Relaxed surfaces of Y5W2O12 (C2/m)

Miller indices refer to the conventional cell with roughly a = 12.4 Å, b = 5.8 Å, c = 7.6 Å, beta = 108.0°. A slab's termination, or an adsorbate's site, needn't be the most stable one. Unless it was free, the lattice is the bulk crystal's, which may come from another functional.

A (11-2) slab with CO added as an adsorbate (CO37W6Y15, net moment 3 μB), relaxed in r2SCAN+U with the first 19 atoms held:
59
Lattice="6.7837 0 0 -0.1438 11.8046 0 0 0 24.1821" pbc="T T F"
O 0.478 10.754 6.436
O -0.015 7.944 6.773
O 3.144 9.842 6.77
O 3.493 2.107 7.026
O 6.7 3.947 7.089
W 1.443 9.079 7.08
O 2.506 7.338 7.342
Y 4.09 0.068 7.696
Y 1.395 2.413 7.739
Y 4.557 3.991 7.671
Y 0.799 5.894 7.824
Y 4.531 8.066 7.857
O 6.215 0.977 8.128
W 0.327 10.952 8.32
O 5.365 6.066 8.448
O 2.342 4.274 8.488
O 5.341 10.083 8.547
O 2.114 0.238 8.596
O 1.32 9.273 8.99
O 4.974 3.137 9.581
O 4.397 0.369 10.014
O 0.881 2.289 10.004
O 1.02 6.292 10.043
W 5.94 1.469 10.127
O 4.152 8.083 10.073
O 0.029 11.489 10.377
Y 1.823 4.29 10.744
Y 5.647 6.482 10.763
Y 2.255 0.406 10.949
Y 1.997 8.214 10.88
Y 5.097 9.999 10.911
O 3.894 5.052 11.34
W 4.892 3.273 11.569
O 6.591 8.41 11.591
O 2.944 10.221 11.606
O 3.11 2.386 11.656
O 6.52 4.375 11.659
O 5.859 1.606 12.104
O 2.637 7.227 12.779
O 1.999 4.483 13.113
O 5.375 6.443 13.135
O 1.711 0.394 13.179
O 5.36 10.444 13.19
W 3.612 5.585 13.442
O 4.631 3.747 13.57
Y 6.196 8.453 13.793
Y 3.143 10.621 13.815
Y 2.668 2.271 13.909
Y 6.304 0.702 13.981
Y -0.003 4.636 13.957
O 1.417 9.223 14.34
O 4.155 0.745 14.563
O 0.575 2.588 14.618
W 2.452 7.535 14.799
O 0.782 6.645 14.892
O 4.012 8.586 14.877
O 3.534 5.697 15.259
C 2.299 7.755 16.892
O 2.25 7.795 18.027

A (11-2) slab with CO added as an adsorbate (CO37W6Y15, net moment 3 μB), relaxed in r2SCAN+U with the first 19 atoms held:
59
Lattice="6.7837 0 0 -0.1438 11.8046 0 0 0 24.1821" pbc="T T F"
O 0.478 10.754 6.436
O -0.015 7.944 6.773
O 3.144 9.842 6.77
O 3.493 2.107 7.026
O 6.7 3.947 7.089
W 1.443 9.079 7.08
O 2.506 7.338 7.342
Y 4.09 0.068 7.696
Y 1.395 2.413 7.739
Y 4.557 3.991 7.671
Y 0.799 5.894 7.824
Y 4.531 8.066 7.857
O 6.215 0.977 8.128
W 0.327 10.952 8.32
O 5.365 6.066 8.448
O 2.342 4.274 8.488
O 5.341 10.083 8.547
O 2.114 0.238 8.596
O 1.32 9.273 8.99
O 5 3.122 9.583
O 4.354 0.333 10.032
O 0.967 2.315 10.025
W 5.963 1.448 10.126
O 0.999 6.278 10.052
O 4.14 8.085 10.073
O 0.043 11.465 10.378
Y 1.835 4.289 10.726
Y 5.63 6.494 10.754
Y 1.966 8.251 10.846
Y 2.266 0.427 10.939
Y 5.071 10.022 10.91
O 3.919 5.017 11.323
W 4.934 3.239 11.57
O 6.574 8.409 11.599
O 2.918 10.205 11.628
O 3.206 2.413 11.694
O 6.487 4.332 11.684
O 5.897 1.57 12.104
O 2.635 7.208 12.696
O 1.999 4.453 13.106
O 5.405 6.41 13.14
O 1.736 0.415 13.191
O 5.347 10.429 13.216
W 3.637 5.541 13.396
O 4.674 3.706 13.6
Y 6.19 8.442 13.805
Y 3.136 10.608 13.834
Y 6.312 0.689 14.019
Y 2.694 2.261 13.955
Y 0.019 4.62 14.01
O 1.433 9.158 14.324
O 4.159 0.731 14.611
W 2.502 7.426 14.604
O 0.604 2.586 14.678
O 0.812 6.658 14.928
O 3.955 8.566 14.905
O 3.479 5.767 15.273
C 0.312 11.459 16.429
O 0.736 11.17 17.427

A (11-2) slab with CO added as an adsorbate (CO37W6Y15, net moment 3 μB), relaxed in r2SCAN+U with the first 19 atoms held:
59
Lattice="6.7837 0 0 -0.1438 11.8046 0 0 0 24.1821" pbc="T T F"
O 0.478 10.754 6.436
O -0.015 7.944 6.773
O 3.144 9.842 6.77
O 3.493 2.107 7.026
O 6.7 3.947 7.089
W 1.443 9.079 7.08
O 2.506 7.338 7.342
Y 4.09 0.068 7.696
Y 1.395 2.413 7.739
Y 4.557 3.991 7.671
Y 0.799 5.894 7.824
Y 4.531 8.066 7.857
O 6.215 0.977 8.128
W 0.327 10.952 8.32
O 5.365 6.066 8.448
O 2.342 4.274 8.488
O 5.341 10.083 8.547
O 2.114 0.238 8.596
O 1.32 9.273 8.99
O 4.976 3.136 9.581
O 4.396 0.368 10.014
O 0.882 2.288 10.004
O 1.021 6.29 10.043
W 5.94 1.468 10.127
O 4.155 8.083 10.075
O 0.029 11.489 10.377
Y 1.824 4.287 10.744
Y 5.651 6.484 10.763
Y 2.256 0.404 10.949
Y 2 8.213 10.879
Y 5.099 9.999 10.912
O 3.895 5.054 11.343
W 4.894 3.271 11.568
O 6.594 8.413 11.592
O 2.944 10.218 11.608
O 3.112 2.386 11.655
O 6.522 4.372 11.659
O 5.857 1.602 12.104
O 2.632 7.226 12.779
O 2.001 4.482 13.116
O 5.38 6.443 13.132
O 1.712 0.393 13.178
O 5.363 10.443 13.191
W 3.614 5.584 13.436
O 4.633 3.746 13.57
Y 6.201 8.454 13.794
Y 3.144 10.617 13.818
Y 2.668 2.27 13.909
Y 6.304 0.701 13.982
Y -0.002 4.636 13.957
O 1.419 9.22 14.355
O 4.155 0.743 14.563
O 0.575 2.587 14.618
W 2.458 7.528 14.802
O 0.791 6.636 14.897
O 4.018 8.582 14.87
O 3.546 5.697 15.255
C 2.352 7.725 16.9
O 2.358 7.721 18.036
